Relaxed surfaces of Po2ZnHgO6 (R3)

Miller indices refer to the conventional cell with roughly a = 5.8 Å, c = 14.7 Å. A slab's termination, or an adsorbate's site, needn't be the most stable one. Unless it was free, the lattice is the bulk crystal's, which may come from another functional.

A (01-12) slab (3 Hg, 18 O, 6 Po and 3 Zn atoms), relaxed in r2SCAN+rVV10 with the first 10 atoms held:
30
Lattice="5.7899 0 0 0 5.9077 0 0 0 25.0892" pbc="T T F"
O 3.599 5.208 11.284
O 4.992 2.151 11.501
Po 0 0.221 11.791
Po 2.895 3.306 11.881
O 1.552 1.412 12.578
O 1.185 4.221 12.721
Zn 0 2.801 13.562
O 5.036 0.63 13.718
O 3.901 3.532 13.726
Hg 2.895 0.201 13.805
O 0.944 2.138 7.385
O 2.049 4.965 7.412
Po 2.8 3.053 7.653
Po 0.086 0.164 7.758
O 4.578 4.42 8.488
O 4.159 1.218 8.583
Zn 3.003 5.665 9.357
O 1 0.281 9.57
Hg 5.765 2.994 9.632
O 2.251 3.277 9.576
O 0.71 2.388 15.436
O 1.998 5.284 15.674
Po 5.722 0.563 16.082
Po 2.784 3.315 16.082
O 4.036 1.565 16.925
O 4.114 4.639 17.195
Zn 2.73 0.225 17.49
O 0.901 0.56 17.866
Hg 0.031 3.752 17.882
O 1.971 3.3 17.973

A (10-14) slab (4 Hg, 24 O, 8 Po and 4 Zn atoms), relaxed in r2SCAN+rVV10 with the first 16 atoms held:
40
Lattice="5.7899 0 0 0 8.2719 0 0 0 25.3416" pbc="T T F"
O 2.141 6.148 10.917
O 3.901 2.019 10.969
Po 2.895 0.168 11.142
Po 2.895 4.21 11.271
Hg 0 6.223 11.347
Zn 0 1.834 11.695
O 0.704 3.678 12.177
O 4.992 8.027 12.286
O 1.552 0.811 13.055
O 4.08 5.086 13.204
O 5.036 1.928 13.87
O 1.006 6.071 13.921
Po 0 4.221 14.095
Po 0 8.263 14.224
Hg 2.895 2.003 14.3
Zn 2.895 5.886 14.648
O 1.526 1.074 7.192
O 3.857 5.362 7.487
Hg 2.95 2.249 8.041
Po 5.537 4.633 8.228
O 4.973 2.617 8.256
Po 0.065 0.401 8.376
O 0.802 6.712 8.493
Zn 2.679 6.166 8.787
O 2.015 3.999 9.422
O 3.688 7.837 9.377
O 4.684 4.842 10.107
O 0.992 0.926 10.163
O 3.468 7.699 15.223
O 2.164 3.979 15.322
O 1.238 0.912 15.857
O 4.447 5.016 15.967
O 3.797 2.012 16.729
Hg 0.116 6.031 17.02
Po 2.996 0.006 17.097
Zn 5.754 1.679 17.145
Po 2.782 3.927 17.268
O 2.174 6.094 17.387
O 4.986 8.109 17.658
O 0.98 3.157 17.824

A (10-11) slab (3 Hg, 18 O, 6 Po and 3 Zn atoms), relaxed in r2SCAN+rVV10 with the first 10 atoms held:
30
Lattice="5.7899 0 0 -2.8949 5.1498 0 0 0 27.6588" pbc="T T F"
O 1.185 3.118 11.893
Po 2.895 1.898 12.127
O 4.992 0.903 12.827
O -1.889 3.513 13.045
Zn 0 2.945 13.534
O 1.552 1.327 14.063
Po 2.895 5.136 14.55
O 0.704 4.179 14.987
O -0.754 1.776 15.37
Hg 2.895 1.591 15.766
O 3.853 1.51 7.384
Po 5.447 0.34 7.458
O -1.088 4.495 8.06
O 0.693 1.843 8.322
Zn 2.554 1.341 8.778
O 1.8 4.59 9.113
Po -0.32 3.544 9.627
O 3.629 2.523 10.213
O 2.077 0.266 10.56
Hg 2.714 5.112 11.017
O -1.657 4.922 16.484
Po -0.013 3.606 16.844
O 2.192 2.959 17.445
O 3.731 0.124 17.735
Zn 2.808 5.021 18.025
O 0.417 1.543 18.847
Po 2.374 1.981 19.29
O -2.042 3.724 19.286
Hg -0.323 3.502 20.256
O 1.565 3.148 20.78

A (01-12) slab (5 Hg, 30 O, 10 Po and 5 Zn atoms), relaxed in r2SCAN+rVV10 with the first 20 atoms held:
50
Lattice="5.7899 0 0 0 5.9077 0 0 0 33.3578" pbc="T T F"
O 1.552 1.412 12.578
O 1.185 4.221 12.721
Zn 0 2.801 13.562
O 5.036 0.63 13.718
O 3.901 3.532 13.726
Hg 2.895 0.201 13.805
O 0.704 2.37 15.419
O 2.097 5.222 15.635
Po 2.895 3.292 15.925
Po 0 0.469 16.016
O 4.447 4.483 16.712
O 4.08 1.384 16.856
Zn 2.895 5.871 17.696
O 1.006 0.695 17.86
Hg 0 3.272 17.939
O 2.141 3.7 17.852
O 3.599 5.441 19.553
O 4.992 2.384 19.769
Po 0 0.454 20.06
Po 2.895 3.54 20.15
O 0.957 2.119 7.396
O 2.058 4.948 7.433
Po 2.817 3.031 7.657
Po 0.088 0.144 7.758
O 4.587 4.399 8.482
O 4.158 1.202 8.572
Zn 2.994 5.655 9.343
O 0.987 0.257 9.577
Hg 5.787 2.985 9.627
O 2.275 3.243 9.583
O 3.579 5.216 11.268
O 5.021 2.164 11.501
Po 5.783 0.202 11.804
Po 2.911 3.305 11.879
O 1.533 1.645 20.886
O 1.188 4.47 21.001
Zn 5.75 3.046 21.772
O 5.01 0.882 21.969
O 3.885 3.796 21.984
Hg 2.898 0.37 22.063
O 0.638 2.653 23.696
O 1.926 5.531 23.936
Po 5.662 0.828 24.337
Po 2.705 3.559 24.354
O 3.968 1.821 25.188
O 4.036 4.888 25.463
Zn 2.666 0.475 25.749
O 0.838 0.815 26.123
Hg 5.746 4.008 26.142
O 1.894 3.546 26.238
